Relaxed surfaces of La2Pd3Ga2 (Cmcm)

Miller indices refer to the conventional cell with roughly a = 4.2 Å, b = 19.5 Å, c = 7.3 Å. A slab's termination, or an adsorbate's site, needn't be the most stable one. Unless it was free, the lattice is the bulk crystal's, which may come from another functional.

A (112) slab (16 Ga, 16 La and 24 Pd atoms), relaxed in r2SCAN:
56
Lattice="9.8971 0 0 -1.7848 10.9889 0 0 0 25.5473" pbc="T T F"
Ga 4.625 9.178 7.981
La 6.19 6.302 8.23
Pd 5.585 0.524 8.311
Ga 5.743 3.151 8.488
Pd 8.159 4.137 8.558
La 8.445 1.241 8.739
Pd 7.105 9.189 8.73
Ga 3.471 4.769 8.817
Pd -0.173 9.875 8.804
La 2.911 1.657 8.945
La 0.434 6.952 8.998
Pd 0.948 4.075 9.062
Pd 3.49 7.276 9.312
Ga 2.297 9.658 9.47
Ga 5.68 1.19 10.711
Pd 7.346 7.121 10.821
Pd 4.745 3.512 10.974
Pd 0.766 1.957 11.109
La 5.259 9.252 11.063
Ga 5.002 6.059 11.183
La 7.846 4.199 11.375
La -0.681 9.987 11.546
Pd 8.123 1.105 11.564
Ga 2.341 7.841 11.561
La 2.054 4.647 11.722
Pd -0.071 6.946 11.844
Ga 3.161 1.698 12.144
Pd 2.453 10.35 12.102
Ga 4.951 4.442 13.403
Pd 3.874 6.779 13.445
Pd 6.399 10.183 13.703
La 6.058 1.493 13.826
Pd -0.011 5.035 13.983
La 7.009 7.142 14.001
Ga 3.986 9.288 13.986
La 0.266 1.941 14.172
Ga 3.11 0.081 14.364
Pd 7.346 4.184 14.439
La 1.069 7.877 14.484
Pd 3.367 2.628 14.573
Pd -1.019 10.008 14.726
Ga 2.433 4.95 14.836
Ga 4.03 7.471 16.077
Pd 2.838 9.853 16.235
Pd 7.164 2.065 16.485
La 5.894 10.177 16.549
La 5.201 4.483 16.602
Ga 4.641 1.371 16.73
Pd 6.501 7.254 16.743
La -0.333 4.899 16.809
Pd -0.777 7.94 16.817
Pd -0.047 2.003 16.99
Ga 2.369 2.989 17.059
Pd 2.527 5.616 17.237
La 0.138 10.827 17.317
Ga 1.703 7.951 17.566

A (010) slab (8 Ga, 8 La and 12 Pd atoms), relaxed in r2SCAN:
28
Lattice="4.203 0 0 0 7.2995 0 0 0 32.5566" pbc="T T F"
Pd 2.101 3.992 7.917
Pd 2.101 6.957 7.917
La 0 1.825 8.018
La 0 5.475 9.463
Ga 2.101 0.411 10.399
Ga 2.101 3.239 10.399
Pd 0 1.825 10.975
Pd 2.101 5.475 11.83
Ga 0 4.11 12.521
Ga 0 6.839 12.521
La 2.101 1.825 13.369
Pd 0 0.354 14.99
Pd 0 3.296 14.99
La 2.101 5.475 15.085
La 2.101 1.825 17.472
Pd 0 4.003 17.567
Pd 0 6.946 17.567
La 2.101 5.475 19.188
Ga 0 0.46 20.035
Ga 0 3.19 20.035
Pd 2.101 1.825 20.726
Pd 0 5.475 21.581
Ga 2.101 4.061 22.157
Ga 2.101 6.888 22.157
La 0 1.825 23.093
La 0 5.475 24.538
Pd 2.101 0.343 24.639
Pd 2.101 3.307 24.639

A (131) slab (16 Ga, 16 La and 24 Pd atoms), relaxed in r2SCAN with the first 22 atoms held:
56
Lattice="8.4231 0 0 3.1458 11.1079 0 0 0 28.151" pbc="T T F"
La 5.776 4.191 11.745
Ga 9.836 9.507 11.863
Ga 8.024 6.976 12.02
La 0.516 1.183 12.138
Pd 2.845 3.897 12.426
Pd 6.008 0.752 12.741
La 6.824 9.923 12.892
Ga 3.813 8.827 13.066
Pd 5.776 6.968 13.314
Pd 9.987 7.723 13.741
Ga 3.528 5.864 13.988
La 8.939 4.768 14.163
Pd 6.609 2.831 14.313
Pd 4.495 10.794 14.628
La 3.679 2.4 14.917
Ga 7.739 7.715 15.034
Ga 5.927 5.184 15.191
La 9.987 10.5 15.309
Pd 0.748 2.106 15.597
Pd 7.057 10.068 15.912
La 4.727 8.132 16.063
Ga 10.139 7.036 16.237
La 4.672 8.535 7.996
Pd 2.354 6.341 8.218
Ga 0.587 0.3 8.696
La 7.872 5.97 8.833
Ga 10.032 8.699 8.778
Pd 5.593 3.304 8.957
La 2.604 2.961 9.209
Pd 4.946 5.865 9.186
Pd 8.171 2.503 9.544
La 5.932 0.482 9.579
Ga 5.977 10.696 9.833
Pd 7.823 8.786 10.002
Pd 3.67 9.541 10.596
Ga 5.633 7.689 10.847
La 2.634 6.581 11.037
Pd 8.719 4.604 11.151
Pd 3.568 1.473 11.454
Pd 3.714 5.159 16.559
Pd 7.899 5.956 16.96
Ga 1.435 4.065 17.107
La 6.745 2.985 17.284
Pd 4.547 1.004 17.562
Pd 10.811 8.969 17.837
La 1.596 0.641 18.003
Ga 5.675 5.998 18.294
La 7.927 8.705 18.34
Ga 3.712 3.2 18.5
Pd 7.083 0.392 18.613
Pd 5.001 8.448 18.84
La 2.632 6.233 19.2
Pd 1.362 3.441 19.539
Ga 7.993 5.309 19.529
Pd 5.767 3.948 19.82
Ga 7.661 2.285 20.168

A (111) slab (12 Ga, 12 La and 18 Pd atoms), relaxed in r2SCAN with the first 14 atoms held:
42
Lattice="8.4231 0 0 1.0486 9.8414 0 0 0 25.9848" pbc="T T F"
Ga 8.041 5.838 11.399
La 1.581 1.024 11.643
Pd 1.581 4.157 12.233
Pd 8.724 8.203 12.245
Pd 7.074 0.964 12.382
Pd 5.793 5.01 12.394
La 5.793 8.144 12.984
Ga 7.756 3.33 13.228
Ga 3.545 5.419 13.621
La 4.744 2.348 13.746
Pd 2.862 7.93 13.694
Pd 2.415 0.563 14.512
La 8.956 6.145 14.461
Ga 1.733 3.074 14.585
Ga 1.888 6.432 7.929
La 3.361 1.733 8.388
Pd 3.79 4.866 8.763
Pd 2.327 8.762 8.81
Pd 8.111 5.725 8.894
Pd 0.691 1.569 8.975
Ga 1.459 3.975 9.556
La 7.86 8.75 9.596
Ga 5.734 6.207 9.763
Pd 4.915 8.583 10.039
La 6.853 3.157 10.133
Pd 4.587 1.213 10.854
La 2.716 6.791 10.892
Ga 3.832 3.699 11.031
Ga 5.923 5.209 14.959
La 7.899 0.314 15.182
Pd 7.891 3.503 15.731
Pd 6.605 7.515 15.896
Pd 4.967 0.314 15.96
Pd 3.776 4.331 16.112
La 3.658 7.448 16.37
Ga 5.661 2.621 16.862
Ga 1.532 4.716 17.213
Pd 0.83 7.184 17.154
La 2.599 1.717 17.292
Pd 1.42 9.765 17.783
La 6.938 5.315 17.891
Ga 7.974 2.308 18.077
